Relaxed structures: I4/mmm In(101) on P63/mmc RhTe(10-10)

12 cells of In(101) on 5 of RhTe(10-10), with [1-1-1] along [2-423]; the film is strained by +1.1% and −1.4% in the plane and +0.5% along its normal. The learned potential PET-MAD placed the film on the substrate, for up to three pairs of terminations. DFT then relaxed up to 6 Å on each side of the interface, with the rest of the substrate held and the rest of the film rigid, and the same atoms of each slab alone.

The interface (In60Rh40Te40), relaxed in r2SCAN+rVV10:
140
Lattice="-8.0115 5.6933 0 -4.0058 -11.3866 0 0 0 40.32" pbc="T T F"
Te -4.009 -9.966 7.225
Te -8.014 -4.273 7.225
Te -4.009 -4.273 7.225
Te -8.014 1.421 7.225
Te -4.009 1.421 7.225
Rh -6.007 -8.593 8.462
Rh -10.019 -5.646 8.466
Rh -6.013 -5.646 8.466
Rh -2.007 -5.646 8.466
Rh -10.013 -2.9 8.462
Rh -6.007 -2.9 8.462
Rh -2.002 -2.9 8.462
Rh -6.013 0.047 8.466
Rh -2.007 0.047 8.466
Rh -6.007 2.793 8.462
Te -8.015 -7.119 9.421
Te -4.009 -7.119 9.421
Te -8.015 -1.425 9.421
Te -4.009 -1.425 9.421
Te -8.015 4.268 9.421
Te -10.015 -4.27 10.687
Te -6.009 -4.27 10.687
Te -2.003 -4.27 10.687
Te -6.009 1.423 10.687
Te -2.003 1.423 10.687
Rh -8.011 -8.538 11.772
Rh -4.005 -8.538 11.772
Rh -8.012 -5.696 11.771
Rh -4.006 -5.696 11.771
Rh -8.011 -2.845 11.772
Rh -4.005 -2.845 11.772
Rh -8.012 -0.003 11.771
Rh -4.006 -0.003 11.771
Rh -0.001 -0.003 11.771
Rh -8.011 2.849 11.772
Te -6.009 -7.117 12.949
Te -10.014 -1.423 12.949
Te -6.009 -1.423 12.949
Te -2.003 -1.423 12.949
Te -6.009 4.27 12.949
Te -4.006 -9.963 14.105
Te -8.011 -4.27 14.105
Te -4.006 -4.27 14.105
Te -8.011 1.423 14.105
Te -4.006 1.423 14.105
Rh -6.013 -8.542 15.248
Rh -6.001 -5.698 15.248
Rh -6.016 -2.852 15.243
Rh -2 -2.849 15.238
Rh -10.011 -0.003 15.233
Rh -6.011 -0.002 15.24
Rh -1.996 0.001 15.241
Rh -6.002 2.848 15.242
Rh -10.014 -5.692 15.251
Rh -10.02 -2.846 15.251
Te -8.014 -7.105 16.391
Te -4.004 -7.125 16.392
Te -8.01 -1.427 16.372
Te -4.001 -1.43 16.365
Te -8.009 4.265 16.377
Te -6.024 -9.945 17.582
Te -10.035 -4.27 17.594
Te -6.002 -4.29 17.587
Te -1.976 -4.287 17.572
Te -5.993 1.426 17.576
Rh -3.994 -2.865 18.643
Rh -3.992 -0.005 18.637
Rh -8.032 -8.518 18.684
Rh -4.063 -8.545 18.716
Rh -8.013 -5.679 18.707
Rh -3.973 -5.703 18.674
Rh -8.019 -2.862 18.658
Rh -7.962 -0.015 18.663
Rh -0.028 0 18.657
Rh -7.983 2.836 18.667
Te -5.985 -1.463 19.843
Te -1.993 -1.45 19.845
Te -10.033 -7.089 19.904
Te -6.02 -7.063 19.906
Te -9.993 -1.462 19.873
In -4.148 -9.994 21.009
In -3.845 -4.269 20.967
In -8.006 -4.23 21.019
In -7.979 1.355 20.969
In -4.011 1.421 20.956
In -3.913 -7.013 22.555
In -5.583 -0.437 22.812
In -2.161 -0.217 22.768
In -6.223 3.046 22.819
In -8.611 -1.423 22.88
In -6.935 -8.012 22.986
In -1.82 -3.302 23.018
In -10.132 -4.807 23.108
In -5.822 -3.641 23.062
In -5.195 -9.677 25.004
In -4.004 -1.998 25.031
In -7.611 0.81 25.032
In -8.811 -6.652 25.105
In -5.677 -6.087 25.113
In -10.627 -2.484 25.149
In -8.134 4.316 25.126
In -2.739 -5.07 25.21
In -4.378 1.343 25.211
In -7.742 -3.521 25.308
In -4.744 -10.729 27.806
In -7.414 -8.832 27.806
In -4.41 -7.408 27.806
In -10.085 -6.934 27.806
In -7.081 -5.511 27.806
In -4.076 -4.087 27.806
In -9.751 -3.613 27.806
In -1.072 -2.664 27.806
In -6.747 -2.19 27.806
In -3.743 -0.766 27.806
In -9.417 -0.292 27.806
In -6.413 1.132 27.806
In -3.642 -9.15 30.438
In -6.313 -7.253 30.438
In -3.308 -5.829 30.438
In -8.983 -5.355 30.438
In -5.979 -3.931 30.438
In -2.975 -2.508 30.438
In -8.649 -2.034 30.438
In -5.645 -0.61 30.438
In -2.641 0.813 30.438
In -8.316 1.287 30.438
In -5.311 2.711 30.438
In -7.982 4.609 30.438
In -5.548 -8.988 33.136
In -8.218 -7.09 33.136
In -5.214 -5.667 33.136
In -10.889 -5.193 33.136
In -2.21 -4.244 33.136
In -7.885 -3.769 33.136
In -4.88 -2.346 33.136
In -10.555 -1.871 33.136
In -1.876 -0.923 33.136
In -7.551 -0.448 33.136
In -4.546 0.975 33.136
In -7.217 2.873 33.136

The strained slab of I4/mmm In(101) alone (In60), relaxed in r2SCAN+rVV10:
60
Lattice="-8.0115 5.6933 0 -4.0058 -11.3866 0 0 0 24" pbc="T T F"
In -3.451 -9.059 6.676
In -6.117 -7.16 6.678
In -3.12 -5.733 6.683
In -8.793 -5.27 6.673
In -5.796 -3.838 6.677
In -2.785 -2.417 6.677
In -8.464 -1.94 6.673
In -5.453 -0.521 6.675
In -2.449 0.905 6.675
In -8.124 1.377 6.677
In -5.12 2.799 6.676
In -7.792 4.699 6.677
In -5.379 -8.945 9.376
In -8.045 -7.046 9.375
In -5.05 -5.617 9.378
In -10.714 -5.148 9.374
In -2.038 -4.197 9.377
In -7.721 -3.717 9.374
In -4.708 -2.302 9.376
In -10.391 -1.826 9.377
In -1.705 -0.874 9.376
In -7.38 -0.401 9.374
In -4.379 1.02 9.376
In -7.045 2.92 9.376
In -4.613 -10.671 11.997
In -7.283 -8.774 11.997
In -4.279 -7.35 11.997
In -9.954 -6.876 11.997
In -6.949 -5.452 11.997
In -3.945 -4.029 11.997
In -9.62 -3.555 11.997
In -0.941 -2.606 11.997
In -6.615 -2.131 11.997
In -3.611 -0.708 11.997
In -9.286 -0.233 11.997
In -6.282 1.19 11.997
In -3.511 -9.092 14.629
In -6.181 -7.194 14.629
In -3.177 -5.771 14.629
In -8.852 -5.296 14.629
In -5.847 -3.873 14.629
In -2.843 -2.45 14.629
In -8.518 -1.975 14.629
In -5.514 -0.552 14.629
In -2.509 0.871 14.629
In -8.184 1.346 14.629
In -5.18 2.769 14.629
In -7.85 4.667 14.629
In -5.416 -8.93 17.327
In -8.087 -7.032 17.327
In -5.083 -5.609 17.327
In -10.757 -5.134 17.327
In -2.078 -4.185 17.327
In -7.753 -3.711 17.327
In -4.749 -2.288 17.327
In -10.424 -1.813 17.327
In -1.744 -0.864 17.327
In -7.419 -0.39 17.327
In -4.415 1.034 17.327
In -7.085 2.931 17.327
